Relaxed structures from a DFT study of Ga on Ru's site at the prismatic ⟨a⟩ edge dislocation in Ru (P63/mmc)

They can include metastable forms and reference structures, such as a clean host or a free molecule. Learned potentials proposed many of the starting structures, and made any amorphous part.

The defect in the dipole's cell (GaRu647), relaxed in PBEsol with the first 422 atoms held:
648
Lattice="36.5623 0 0 1.2785 27.9945 0 0 0 8.4954" pbc="T T T"
Ru 33.139 1.44 0.001
Ru 16.396 1.511 0.001
Ru 13.59 1.647 0.001
Ru 35.95 1.571 0.001
Ru 2.203 1.706 0.001
Ru 5.069 1.844 0.001
Ru 10.767 1.772 0.001
Ru 7.897 1.909 0.001
Ru 20.654 3.629 0.001
Ru 28.887 3.576 0.001
Ru 17.89 3.741 0.001
Ru 31.65 3.666 0.001
Ru 34.426 3.784 0.001
Ru 0.657 3.914 0.001
Ru 15.121 3.865 0.001
Ru 12.313 3.998 0.001
Ru 3.474 4.056 0.001
Ru 9.509 4.143 0.001
Ru 6.395 4.243 0.001
Ru 22.066 5.915 0.001
Ru 24.777 5.869 0.001
Ru 27.488 5.876 0.001
Ru 30.207 5.932 0.001
Ru 19.352 6 0.001
Ru 32.933 6.026 0.001
Ru 16.627 6.112 0.001
Ru 35.669 6.143 0.001
Ru 13.882 6.231 0.001
Ru 1.887 6.271 0.001
Ru 4.671 6.44 0
Ru 8.126 6.424 0.002
Ru 11.076 6.373 0.001
Ru 23.445 8.224 0.001
Ru 26.122 8.202 0.002
Ru 28.802 8.229 0.001
Ru 20.774 8.295 0.001
Ru 31.477 8.304 0.001
Ru 18.115 8.397 0.001
Ru 34.137 8.417 0.001
Ru 15.479 8.521 0.001
Ru 36.764 8.554 0.001
Ru 2.775 8.739 0.001
Ru 12.884 8.674 0.001
Ru 5.314 8.927 0
Ru 10.343 8.872 0.001
Ru 7.816 8.973 0
Ru 24.787 10.545 0.002
Ru 27.44 10.544 0.001
Ru 22.142 10.601 0.001
Ru 30.089 10.6 0.002
Ru 19.509 10.702 0.001
Ru 32.725 10.705 0.001
Ru 16.89 10.828 0.001
Ru 35.343 10.842 0.001
Ru 1.378 11.002 0.001
Ru 14.286 10.968 0.001
Ru 11.699 11.111 0
Ru 3.963 11.15 0
Ru 9.12 11.232 0
Ru 6.54 11.268 0
Ru 18.256 13.143 0.001
Ru 33.964 13.14 0.001
Ru 15.657 13.281 0.001
Ru 36.562 13.297 0.001
Ru 2.6 13.446 0.001
Ru 13.059 13.422 0.001
Ru 10.453 13.534 0
Ru 5.211 13.555 0
Ru 7.834 13.588 0
Ru 17.01 15.596 0.001
Ru 35.2 15.591 0.001
Ru 1.245 15.732 0.001
Ru 14.404 15.726 0.001
Ru 3.868 15.844 0.001
Ru 11.784 15.834 0.001
Ru 6.508 15.903 0
Ru 9.151 15.898 0
Ru 15.769 18.034 0.001
Ru 36.43 18.025 0.001
Ru 2.503 18.141 0.001
Ru 13.133 18.141 0.001
Ru 5.159 18.216 0.001
Ru 7.822 18.243 0
Ru 10.483 18.217 0.001
Ru 1.092 20.422 0.001
Ru 14.523 20.439 0.001
Ru 3.776 20.514 0.001
Ru 11.845 20.524 0.001
Ru 6.469 20.566 0.001
Ru 9.158 20.57 0.001
Ru 2.343 22.786 0.001
Ru 13.249 22.813 0.001
Ru 5.077 22.868 0.001
Ru 7.804 22.904 0.001
Ru 10.526 22.884 0.001
Ru 37.432 25.022 0.001
Ru 3.651 25.136 0.001
Ru 14.694 25.067 0.001
Ru 6.417 25.216 0.001
Ru 9.171 25.229 0.001
Ru 11.925 25.176 0.001
Ru 35.924 27.229 0.001
Ru 16.175 27.292 0.001
Ru 2.173 27.36 0.001
Ru 13.38 27.418 0.001
Ru 4.981 27.483 0.001
Ru 10.567 27.534 0.001
Ru 7.786 27.562 0.001
Ru 14.957 0.839 2.125
Ru 34.579 0.771 2.125
Ru 0.827 0.902 2.125
Ru 3.659 1.037 2.125
Ru 12.157 0.965 2.125
Ru 6.496 1.134 2.125
Ru 9.307 1.102 2.125
Ru 19.245 2.928 2.125
Ru 30.288 2.863 2.125
Ru 16.472 3.05 2.125
Ru 33.07 2.978 2.125
Ru 35.86 3.106 2.125
Ru 2.108 3.243 2.125
Ru 13.678 3.187 2.125
Ru 10.872 3.315 2.124
Ru 4.968 3.399 2.125
Ru 7.934 3.515 2.124
Ru 23.413 5.112 2.125
Ru 26.134 5.093 2.125
Ru 28.861 5.13 2.125
Ru 20.689 5.183 2.125
Ru 31.595 5.213 2.125
Ru 17.957 5.288 2.125
Ru 34.339 5.323 2.125
Ru 0.541 5.446 2.125
Ru 15.217 5.404 2.125
Ru 12.43 5.527 2.125
Ru 3.346 5.568 2.125
Ru 6.318 5.638 2.125
Ru 9.603 5.611 2.124
Ru 24.779 7.427 2.125
Ru 27.469 7.432 2.125
Ru 22.092 7.472 2.125
Ru 30.161 7.484 2.125
Ru 19.414 7.556 2.125
Ru 32.845 7.577 2.125
Ru 16.748 7.666 2.125
Ru 35.508 7.695 2.125
Ru 1.57 7.84 2.125
Ru 14.112 7.795 2.125
Ru 4.108 8.04 2.125
Ru 6.596 8.019 2.122
Ru 11.534 7.96 2.124
Ru 9.025 8.075 2.125
Ru 23.453 9.779 2.125
Ru 26.115 9.755 2.125
Ru 28.778 9.782 2.125
Ru 20.803 9.855 2.125
Ru 31.433 9.858 2.125
Ru 18.169 9.961 2.125
Ru 34.069 9.974 2.125
Ru 15.552 10.085 2.125
Ru 36.681 10.11 2.125
Ru 12.957 10.219 2.124
Ru 2.706 10.267 2.124
Ru 5.28 10.43 2.124
Ru 10.38 10.374 2.124
Ru 7.823 10.495 2.124
Ru 19.533 12.269 2.125
Ru 32.691 12.267 2.125
Ru 16.926 12.399 2.125
Ru 35.298 12.409 2.125
Ru 14.328 12.541 2.125
Ru 1.331 12.571 2.125
Ru 3.927 12.704 2.124
Ru 11.735 12.678 2.124
Ru 6.529 12.803 2.124
Ru 9.135 12.777 2.124
Ru 15.679 14.852 2.125
Ru 36.534 14.86 2.125
Ru 2.579 14.997 2.124
Ru 13.073 14.981 2.124
Ru 5.198 15.096 2.124
Ru 7.83 15.126 2.124
Ru 10.457 15.081 2.124
Ru 1.212 17.295 2.125
Ru 14.427 17.294 2.125
Ru 3.847 17.399 2.124
Ru 11.796 17.395 2.124
Ru 6.497 17.454 2.124
Ru 9.149 17.451 2.124
Ru 2.46 19.695 2.125
Ru 13.163 19.7 2.124
Ru 5.136 19.769 2.124
Ru 7.815 19.795 2.124
Ru 10.493 19.772 2.124
Ru 1.005 21.973 2.125
Ru 14.585 21.995 2.125
Ru 3.73 22.066 2.125
Ru 6.45 22.121 2.124
Ru 9.16 22.127 2.124
Ru 11.872 22.081 2.124
Ru 2.289 24.333 2.125
Ru 5.052 24.422 2.124
Ru 10.537 24.442 2.125
Ru 13.284 24.367 2.125
Ru 7.796 24.463 2.124
Ru 14.748 26.611 2.125
Ru 37.363 26.559 2.125
Ru 3.606 26.682 2.125
Ru 11.949 26.733 2.125
Ru 6.4 26.777 2.125
Ru 9.174 26.795 2.124
Ru 33.139 1.44 4.249
Ru 16.396 1.511 4.249
Ru 13.59 1.647 4.249
Ru 35.95 1.571 4.249
Ru 2.203 1.706 4.249
Ru 5.069 1.844 4.248
Ru 10.767 1.772 4.249
Ru 7.897 1.909 4.248
Ru 20.654 3.629 4.249
Ru 28.887 3.576 4.249
Ru 17.89 3.741 4.249
Ru 31.65 3.666 4.249
Ru 34.426 3.784 4.249
Ru 0.657 3.914 4.249
Ru 15.121 3.864 4.249
Ru 12.313 3.998 4.249
Ru 3.474 4.056 4.248
Ru 9.509 4.143 4.249
Ru 6.395 4.243 4.249
Ru 22.066 5.915 4.249
Ru 24.777 5.869 4.249
Ru 27.488 5.876 4.249
Ru 30.207 5.932 4.249
Ru 19.352 6 4.249
Ru 32.933 6.026 4.249
Ru 16.627 6.112 4.249
Ru 35.669 6.143 4.249
Ru 13.882 6.231 4.248
Ru 1.887 6.271 4.248
Ru 4.671 6.439 4.248
Ru 8.126 6.424 4.25
Ru 11.076 6.373 4.249
Ru 23.445 8.224 4.249
Ru 26.122 8.202 4.249
Ru 28.802 8.229 4.249
Ru 20.774 8.295 4.249
Ru 31.477 8.304 4.249
Ru 18.115 8.397 4.249
Ru 34.137 8.417 4.249
Ru 15.479 8.521 4.249
Ru 36.764 8.554 4.249
Ru 2.775 8.739 4.248
Ru 12.884 8.674 4.248
Ru 5.314 8.927 4.248
Ru 10.343 8.872 4.249
Ru 7.816 8.973 4.247
Ru 24.787 10.545 4.249
Ru 27.44 10.544 4.249
Ru 22.142 10.601 4.249
Ru 30.089 10.6 4.249
Ru 19.509 10.702 4.249
Ru 32.725 10.705 4.249
Ru 16.89 10.828 4.249
Ru 35.343 10.842 4.249
Ru 1.378 11.002 4.248
Ru 14.286 10.968 4.249
Ru 11.699 11.111 4.248
Ru 3.963 11.15 4.248
Ru 9.12 11.232 4.248
Ru 6.54 11.268 4.248
Ru 18.256 13.143 4.249
Ru 33.964 13.14 4.249
Ru 15.657 13.281 4.249
Ru 36.562 13.297 4.249
Ru 2.6 13.446 4.248
Ru 13.059 13.422 4.248
Ru 10.453 13.534 4.248
Ru 5.211 13.555 4.248
Ru 7.834 13.588 4.248
Ru 17.01 15.596 4.249
Ru 35.2 15.591 4.249
Ru 1.245 15.732 4.248
Ru 14.404 15.726 4.248
Ru 3.868 15.844 4.248
Ru 11.784 15.834 4.248
Ru 6.508 15.903 4.248
Ru 9.151 15.898 4.248
Ru 15.769 18.034 4.249
Ru 36.43 18.025 4.249
Ru 2.503 18.141 4.248
Ru 13.133 18.141 4.248
Ru 5.159 18.216 4.248
Ru 7.822 18.243 4.248
Ru 10.483 18.217 4.248
Ru 1.092 20.422 4.249
Ru 14.523 20.439 4.248
Ru 3.776 20.514 4.248
Ru 11.845 20.524 4.248
Ru 6.469 20.566 4.248
Ru 9.158 20.57 4.248
Ru 2.343 22.786 4.249
Ru 13.249 22.813 4.248
Ru 5.077 22.868 4.248
Ru 7.804 22.904 4.248
Ru 10.526 22.884 4.248
Ru 37.432 25.022 4.249
Ru 3.651 25.136 4.249
Ru 14.694 25.067 4.249
Ru 6.417 25.216 4.248
Ru 9.171 25.229 4.248
Ru 11.925 25.176 4.248
Ru 35.924 27.229 4.249
Ru 16.175 27.292 4.249
Ru 2.173 27.36 4.249
Ru 13.38 27.418 4.249
Ru 4.981 27.483 4.249
Ru 10.567 27.534 4.248
Ru 7.786 27.562 4.248
Ru 14.957 0.839 6.372
Ru 34.579 0.771 6.373
Ru 0.827 0.902 6.372
Ru 3.659 1.037 6.372
Ru 12.157 0.965 6.373
Ru 6.496 1.134 6.372
Ru 9.307 1.102 6.372
Ru 19.245 2.928 6.373
Ru 30.288 2.863 6.373
Ru 16.472 3.05 6.373
Ru 33.07 2.978 6.373
Ru 35.86 3.106 6.372
Ru 2.108 3.243 6.372
Ru 13.678 3.187 6.373
Ru 10.872 3.315 6.372
Ru 4.968 3.399 6.372
Ru 7.934 3.515 6.372
Ru 23.413 5.112 6.373
Ru 26.134 5.093 6.373
Ru 28.861 5.13 6.373
Ru 20.689 5.183 6.373
Ru 31.595 5.213 6.373
Ru 17.957 5.288 6.373
Ru 34.339 5.323 6.372
Ru 0.541 5.446 6.372
Ru 15.217 5.404 6.373
Ru 12.43 5.527 6.373
Ru 3.346 5.568 6.373
Ru 6.318 5.638 6.373
Ru 9.602 5.611 6.372
Ru 24.779 7.427 6.373
Ru 27.469 7.432 6.373
Ru 22.092 7.472 6.373
Ru 30.161 7.484 6.373
Ru 19.414 7.556 6.373
Ru 32.845 7.577 6.372
Ru 16.748 7.666 6.373
Ru 35.508 7.695 6.373
Ru 1.57 7.84 6.373
Ru 14.112 7.795 6.372
Ru 4.108 8.04 6.372
Ru 6.596 8.019 6.37
Ru 11.534 7.96 6.372
Ru 9.025 8.075 6.372
Ru 23.453 9.779 6.373
Ru 26.115 9.755 6.373
Ru 28.778 9.782 6.373
Ru 20.803 9.855 6.373
Ru 31.433 9.858 6.373
Ru 18.169 9.961 6.373
Ru 34.069 9.974 6.373
Ru 15.552 10.085 6.372
Ru 36.681 10.11 6.372
Ru 12.957 10.219 6.372
Ru 2.706 10.267 6.372
Ru 5.28 10.43 6.371
Ru 10.38 10.374 6.372
Ru 7.823 10.495 6.371
Ru 19.533 12.269 6.373
Ru 32.691 12.267 6.373
Ru 16.926 12.399 6.372
Ru 35.298 12.409 6.372
Ru 14.328 12.541 6.372
Ru 1.331 12.571 6.372
Ru 3.927 12.704 6.372
Ru 11.735 12.678 6.372
Ru 6.529 12.803 6.371
Ru 9.135 12.777 6.371
Ru 15.679 14.852 6.372
Ru 36.534 14.86 6.372
Ru 2.579 14.997 6.372
Ru 13.073 14.981 6.372
Ru 5.198 15.096 6.371
Ru 7.83 15.126 6.372
Ru 10.457 15.081 6.371
Ru 1.212 17.295 6.372
Ru 14.427 17.294 6.372
Ru 3.847 17.399 6.372
Ru 11.796 17.395 6.372
Ru 6.497 17.454 6.372
Ru 9.149 17.451 6.372
Ru 2.46 19.695 6.372
Ru 13.163 19.7 6.372
Ru 5.136 19.769 6.372
Ru 7.815 19.795 6.372
Ru 10.493 19.772 6.372
Ru 1.005 21.973 6.372
Ru 14.585 21.995 6.372
Ru 3.73 22.066 6.372
Ru 6.45 22.121 6.372
Ru 9.16 22.127 6.372
Ru 11.872 22.081 6.372
Ru 2.289 24.333 6.372
Ru 5.052 24.422 6.372
Ru 10.537 24.442 6.372
Ru 13.284 24.367 6.372
Ru 7.796 24.463 6.372
Ru 14.748 26.611 6.372
Ru 37.363 26.559 6.372
Ru 3.606 26.682 6.372
Ru 11.949 26.733 6.372
Ru 6.4 26.777 6.372
Ru 9.174 26.795 6.372
Ru 21.999 1.246 0.002
Ru 24.768 1.187 0.001
Ru 27.537 1.21 0.002
Ru 30.335 1.32 0.001
Ru 19.196 1.382 0
Ru 23.402 3.547 0.001
Ru 26.141 3.528 0.001
Ru 23.478 12.916 0.001
Ru 26.106 12.875 0.001
Ru 28.738 12.908 0.001
Ru 20.864 13.015 0.001
Ru 31.355 13.006 0.001
Ru 24.8 15.224 0.001
Ru 27.403 15.208 0
Ru 22.2 15.322 0.001
Ru 30.007 15.305 0.001
Ru 19.607 15.449 0.001
Ru 32.602 15.431 0.001
Ru 26.103 17.511 0.002
Ru 23.55 17.622 -0.001
Ru 28.649 17.586 0
Ru 31.229 17.737 0.002
Ru 20.969 17.767 0.001
Ru 18.38 17.907 0.001
Ru 33.816 17.888 0.001
Ru 22.372 20.025 0.007
Ru 24.889 19.963 0.037
Ru 27.324 19.988 0.022
Ru 29.831 19.963 0.001
Ru 19.809 20.199 0.005
Ru 32.37 20.167 0.002
Ru 17.18 20.327 0
Ru 34.996 20.302 0.001
Ru 24.239 22.311 0.019
Ru 27.82 22.282 0.02
Ru 30.654 22.434 0.001
Ru 21.465 22.469 0.004
Ru 18.7 22.59 0.001
Ru 33.434 22.555 0.001
Ru 15.974 22.709 0.001
Ru 36.172 22.678 0.002
Ru 26.041 24.382 0.009
Ru 29.019 24.622 0.008
Ru 23.054 24.674 0.002
Ru 20.248 24.81 0.001
Ru 31.857 24.763 0.002
Ru 17.46 24.948 0.001
Ru 34.656 24.9 0.002
Ru 27.439 26.834 0
Ru 24.649 26.854 0.001
Ru 21.784 27.02 -0.001
Ru 30.298 26.964 0.003
Ru 33.122 27.103 0.001
Ru 18.977 27.16 0.002
Ru 23.383 0.437 2.125
Ru 26.149 0.415 2.126
Ru 28.964 0.517 2.125
Ru 20.562 0.571 2.125
Ru 31.768 0.643 2.125
Ru 17.766 0.705 2.125
Ru 22.018 2.81 2.125
Ru 24.769 2.759 2.125
Ru 27.52 2.775 2.125
Ru 24.787 12.1 2.125
Ru 27.429 12.098 2.125
Ru 22.153 12.163 2.125
Ru 30.067 12.158 2.125
Ru 26.101 14.416 2.126
Ru 23.482 14.463 2.125
Ru 28.724 14.451 2.125
Ru 20.876 14.572 2.125
Ru 31.333 14.558 2.125
Ru 18.278 14.711 2.125
Ru 33.934 14.705 2.125
Ru 27.39 16.74 2.126
Ru 24.811 16.766 2.125
Ru 22.233 16.884 2.125
Ru 29.966 16.86 2.126
Ru 19.643 17.019 2.125
Ru 32.558 16.996 2.125
Ru 17.043 17.165 2.125
Ru 35.156 17.157 2.125
Ru 26.111 19.031 2.126
Ru 23.584 19.127 2.125
Ru 28.611 19.089 2.126
Ru 21.036 19.314 2.125
Ru 31.157 19.277 2.125
Ru 33.735 19.446 2.125
Ru 18.447 19.47 2.125
Ru 15.818 19.596 2.125
Ru 36.364 19.579 2.125
Ru 29.42 21.531 2.125
Ru 22.755 21.593 2.125
Ru 25.842 21.608 2.128
Ru 32.099 21.74 2.125
Ru 20.029 21.769 2.125
Ru 17.294 21.881 2.125
Ru 34.855 21.853 2.125
Ru 27.641 23.733 2.125
Ru 24.388 23.822 2.124
Ru 21.614 24.003 2.124
Ru 30.486 23.958 2.125
Ru 18.804 24.132 2.125
Ru 33.31 24.089 2.125
Ru 36.082 24.217 2.125
Ru 16.044 24.256 2.125
Ru 26.052 26.022 2.126
Ru 23.177 26.21 2.125
Ru 28.883 26.154 2.125
Ru 20.342 26.349 2.125
Ru 31.757 26.298 2.125
Ru 34.56 26.435 2.125
Ru 17.54 26.488 2.125
Ru 21.999 1.246 4.248
Ru 24.768 1.187 4.25
Ru 27.537 1.21 4.248
Ru 30.336 1.32 4.25
Ru 19.196 1.382 4.25
Ru 23.402 3.547 4.249
Ru 26.141 3.528 4.249
Ru 23.478 12.916 4.25
Ru 26.106 12.875 4.249
Ru 28.738 12.908 4.25
Ru 20.864 13.015 4.25
Ru 31.355 13.006 4.25
Ru 22.199 15.322 4.25
Ru 19.607 15.449 4.249
Ru 32.602 15.431 4.249
Ru 26.103 17.511 4.249
Ru 31.229 17.738 4.249
Ru 20.97 17.767 4.249
Ru 18.38 17.907 4.25
Ru 33.816 17.888 4.249
Ru 22.372 20.025 4.244
Ru 24.888 19.963 4.213
Ru 27.324 19.986 4.231
Ru 29.831 19.963 4.249
Ru 19.809 20.199 4.245
Ru 32.37 20.168 4.248
Ru 17.18 20.327 4.249
Ru 34.996 20.302 4.249
Ru 24.239 22.314 4.232
Ru 27.823 22.281 4.229
Ru 30.654 22.435 4.249
Ru 21.465 22.469 4.246
Ru 18.7 22.59 4.249
Ru 33.434 22.555 4.249
Ru 15.974 22.709 4.248
Ru 36.172 22.678 4.249
Ru 26.042 24.382 4.243
Ru 29.018 24.622 4.243
Ru 23.053 24.674 4.249
Ru 20.249 24.81 4.249
Ru 31.858 24.763 4.249
Ru 17.46 24.948 4.248
Ru 34.655 24.9 4.249
Ru 24.65 26.854 4.25
Ru 30.298 26.964 4.248
Ru 33.122 27.103 4.249
Ru 18.977 27.16 4.248
Ru 24.8 15.224 4.25
Ru 27.403 15.208 4.251
Ru 30.007 15.305 4.25
Ru 23.55 17.622 4.252
Ru 28.648 17.587 4.251
Ru 27.44 26.834 4.251
Ru 21.784 27.02 4.251
Ru 23.382 0.437 6.373
Ru 26.15 0.417 6.373
Ru 28.962 0.514 6.373
Ru 20.567 0.566 6.373
Ru 31.768 0.643 6.373
Ru 17.766 0.704 6.372
Ru 22.018 2.809 6.373
Ru 24.769 2.757 6.373
Ru 27.52 2.775 6.373
Ru 24.786 12.101 6.373
Ru 27.429 12.099 6.373
Ru 22.153 12.163 6.373
Ru 30.067 12.158 6.373
Ru 26.101 14.416 6.373
Ru 23.484 14.466 6.373
Ru 28.721 14.455 6.373
Ru 20.877 14.574 6.373
Ru 31.332 14.56 6.373
Ru 18.278 14.712 6.373
Ru 33.933 14.705 6.373
Ru 24.811 16.77 6.373
Ru 27.385 16.751 6.373
Ru 22.234 16.895 6.373
Ru 29.964 16.87 6.373
Ru 19.643 17.018 6.373
Ru 32.557 16.996 6.373
Ru 17.043 17.165 6.373
Ru 35.155 17.157 6.373
Ru 23.587 19.137 6.373
Ru 26.095 19.087 6.374
Ru 28.599 19.102 6.374
Ru 21.037 19.319 6.373
Ru 31.154 19.278 6.373
Ru 33.734 19.447 6.373
Ru 18.448 19.472 6.373
Ru 15.818 19.596 6.372
Ru 36.363 19.58 6.373
Ru 29.433 21.536 6.373
Ru 22.697 21.575 6.372
Ga 25.993 21.665 6.372
Ru 32.1 21.74 6.373
Ru 20.033 21.77 6.373
Ru 17.292 21.881 6.373
Ru 34.855 21.853 6.373
Ru 24.425 23.797 6.372
Ru 27.651 23.753 6.373
Ru 21.614 23.996 6.372
Ru 30.484 23.958 6.373
Ru 18.803 24.132 6.372
Ru 33.312 24.09 6.373
Ru 36.081 24.217 6.373
Ru 16.046 24.256 6.373
Ru 26.047 26.015 6.373
Ru 28.892 26.149 6.373
Ru 23.186 26.194 6.372
Ru 20.338 26.349 6.373
Ru 31.757 26.3 6.373
Ru 34.56 26.434 6.373
Ru 17.541 26.487 6.372
